Relaxed structures from a DFT study of an adlayer of NO on Al-terminated γ-TiAl(110)

They can include metastable forms and reference structures, such as a clean host or a free molecule. Learned potentials proposed many of the starting structures, and made any amorphous part.

A slab (Al48N16O16Ti36), relaxed in rev-vdW-DF2 with the first 48 atoms held:
116
Lattice="12.1905 0 0 -4.0635 11.2331 0 0 0 25" pbc="T T F"
Al 0 1.404 6
Al 4.064 1.404 6
Al 8.127 1.404 6
Al 0 4.212 6
Al 4.064 4.212 6
Al 8.127 4.212 6
Al 0 7.021 6
Al 4.064 7.021 6
Al 8.127 7.021 6
Al 0 9.829 6
Al 4.064 9.829 6
Al 8.127 9.829 6
Ti 2.032 0 7.404
Ti 6.095 0 7.404
Ti 10.159 0 7.404
Ti 2.032 2.808 7.404
Ti 6.095 2.808 7.404
Ti 10.159 2.808 7.404
Ti -2.032 5.617 7.404
Ti 2.032 5.617 7.404
Ti 6.095 5.617 7.404
Ti -2.032 8.425 7.404
Ti 2.032 8.425 7.404
Ti 6.095 8.425 7.404
Al 0 1.404 8.808
Al 4.064 1.404 8.808
Al 8.127 1.404 8.808
Al 0 4.212 8.808
Al 4.064 4.212 8.808
Al 8.127 4.212 8.808
Al 0 7.021 8.808
Al 4.064 7.021 8.808
Al 8.127 7.021 8.808
Al 0 9.829 8.808
Al 4.064 9.829 8.808
Al 8.127 9.829 8.808
Ti 2.032 0 10.212
Ti 6.095 0 10.212
Ti 10.159 0 10.212
Ti 2.032 2.808 10.212
Ti 6.095 2.808 10.212
Ti 10.159 2.808 10.212
Ti -2.032 5.617 10.212
Ti 2.032 5.617 10.212
Ti 6.095 5.617 10.212
Ti -2.032 8.425 10.212
Ti 2.032 8.425 10.212
Ti 6.095 8.425 10.212
Al 0.006 1.426 11.604
Al 4.057 1.423 11.628
Al 8.138 1.4 11.611
Al -0.01 4.229 11.624
Al 4.082 4.209 11.613
Al 8.127 4.235 11.608
Al 0.013 7.022 11.612
Al 4.068 7.05 11.613
Al 8.112 7.033 11.626
Al -0.001 9.848 11.61
Al 4.05 9.843 11.63
Al 8.14 9.836 11.611
Ti 6.074 0.042 12.995
Ti 10.168 0.025 13.007
Ti 6.138 2.825 13.037
Ti 2.018 2.851 12.995
Ti 2.055 5.623 13.027
Ti -2.048 5.661 13.008
Ti -2.03 8.425 13.032
Ti 6.098 8.48 13.018
Ti 2.078 0.02 13.128
Ti 10.193 2.822 13.113
Ti 6.122 5.632 13.127
Ti 2.066 8.445 13.133
Al 0.028 1.399 14.397
Al 8.152 4.261 14.419
Al 4.078 7.001 14.396
Al 0.009 9.8 14.405
N 5.845 9.931 14.444
N 10.351 1.428 14.534
N 2.146 1.532 14.512
N 5.899 1.472 14.455
N 6.276 4.234 14.542
N 1.833 4.275 14.455
N 10.259 4.319 14.508
N 2.205 7.043 14.537
N -2.242 7.091 14.465
N 6.172 7.166 14.511
N -1.862 9.841 14.538
N 2.126 9.964 14.518
Al 4.021 1.416 14.619
Al -0.05 4.24 14.591
Al 8.058 7.034 14.622
Al 0.139 7.168 14.738
Al 3.988 9.829 14.652
Al 8.276 10.009 14.744
Al 8.297 1.639 14.79
Al 4.217 4.369 14.756
O 6.713 9.771 15.543
O 6.749 1.289 15.572
O 2.669 4.127 15.584
O -1.399 6.925 15.586
O 1.218 1.654 15.689
O 9.377 4.376 15.704
O 5.244 7.291 15.701
O 1.188 10.107 15.693
O 9.667 1.185 15.799
O 5.589 4.014 15.812
O 1.511 6.814 15.795
O -2.558 9.631 15.81
N 4.002 0.92 16.598
N -0.073 3.708 16.57
N 8.111 7.298 16.645
N 4.002 9.311 16.626
O 4.538 1.416 17.505
O 0.45 4.204 17.483
O 8.692 6.713 17.466
O 4.562 9.812 17.516

A slab (Al48N16O16Ti36, net moment 5.6 μB), relaxed in rev-vdW-DF2 with the first 48 atoms held:
116
Lattice="12.1905 0 0 -4.0635 11.2331 0 0 0 25" pbc="T T F"
Al 0 1.404 6
Al 4.064 1.404 6
Al 8.127 1.404 6
Al 0 4.212 6
Al 4.064 4.212 6
Al 8.127 4.212 6
Al 0 7.021 6
Al 4.064 7.021 6
Al 8.127 7.021 6
Al 0 9.829 6
Al 4.064 9.829 6
Al 8.127 9.829 6
Ti 2.032 0 7.404
Ti 6.095 0 7.404
Ti 10.159 0 7.404
Ti 2.032 2.808 7.404
Ti 6.095 2.808 7.404
Ti 10.159 2.808 7.404
Ti -2.032 5.617 7.404
Ti 2.032 5.617 7.404
Ti 6.095 5.617 7.404
Ti -2.032 8.425 7.404
Ti 2.032 8.425 7.404
Ti 6.095 8.425 7.404
Al 0 1.404 8.808
Al 4.064 1.404 8.808
Al 8.127 1.404 8.808
Al 0 4.212 8.808
Al 4.064 4.212 8.808
Al 8.127 4.212 8.808
Al 0 7.021 8.808
Al 4.064 7.021 8.808
Al 8.127 7.021 8.808
Al 0 9.829 8.808
Al 4.064 9.829 8.808
Al 8.127 9.829 8.808
Ti 2.032 0 10.212
Ti 6.095 0 10.212
Ti 10.159 0 10.212
Ti 2.032 2.808 10.212
Ti 6.095 2.808 10.212
Ti 10.159 2.808 10.212
Ti -2.032 5.617 10.212
Ti 2.032 5.617 10.212
Ti 6.095 5.617 10.212
Ti -2.032 8.425 10.212
Ti 2.032 8.425 10.212
Ti 6.095 8.425 10.212
Al -0.012 1.4 11.615
Al 4.074 1.385 11.623
Al 8.122 1.384 11.606
Al 0.011 4.194 11.624
Al 4.058 4.192 11.607
Al 8.115 4.208 11.615
Al -0.006 7.001 11.607
Al 4.051 7.017 11.616
Al 8.137 7.002 11.624
Al -0.012 9.825 11.616
Al 4.074 9.81 11.624
Al 8.122 9.809 11.607
Ti 2.051 2.762 12.998
Ti 10.153 2.791 13.021
Ti -2.013 5.57 12.998
Ti 6.088 5.598 13.022
Ti 2.025 8.407 13.022
Ti 6.114 8.377 12.996
Ti -2.038 11.217 13.021
Ti 2.051 11.186 12.996
Ti 6.043 2.788 13.125
Ti 1.979 5.598 13.124
Ti -2.086 8.406 13.126
Ti 6.042 11.213 13.126
N 2.255 1.316 14.447
Al 8.102 1.42 14.389
N 10.381 4.123 14.447
Al 4.037 4.224 14.39
N 6.318 6.929 14.447
Al -0.027 7.034 14.391
N 2.255 9.739 14.447
Al 8.101 9.845 14.39
N 5.978 1.268 14.506
N 9.97 1.371 14.535
N 1.913 4.08 14.507
N 5.905 4.178 14.535
N -2.152 6.886 14.508
N 1.841 6.989 14.535
N 5.976 9.691 14.507
N -2.221 9.798 14.535
Al 4.116 1.415 14.708
Al 0.051 4.224 14.707
Al 8.178 7.035 14.711
Al 4.115 9.842 14.712
Al -0.16 1.218 14.757
Al 7.967 4.026 14.756
Al 3.902 6.83 14.76
Al -0.162 9.64 14.76
O 1.394 1.49 15.558
O 9.52 4.295 15.558
O 5.457 7.099 15.559
O 1.394 9.912 15.558
O 6.909 1.138 15.668
O 2.841 3.957 15.67
O -1.222 6.76 15.67
O 6.908 9.558 15.668
O 10.658 1.602 15.797
O 6.593 4.407 15.797
O 2.528 7.218 15.797
O -1.535 10.028 15.798
N 4.185 1.635 16.654
N 0.12 4.441 16.654
N 8.247 7.244 16.659
N 4.185 10.054 16.659
O 3.61 1.268 17.608
O -0.456 4.07 17.607
O 7.671 6.872 17.611
O 3.61 9.686 17.613
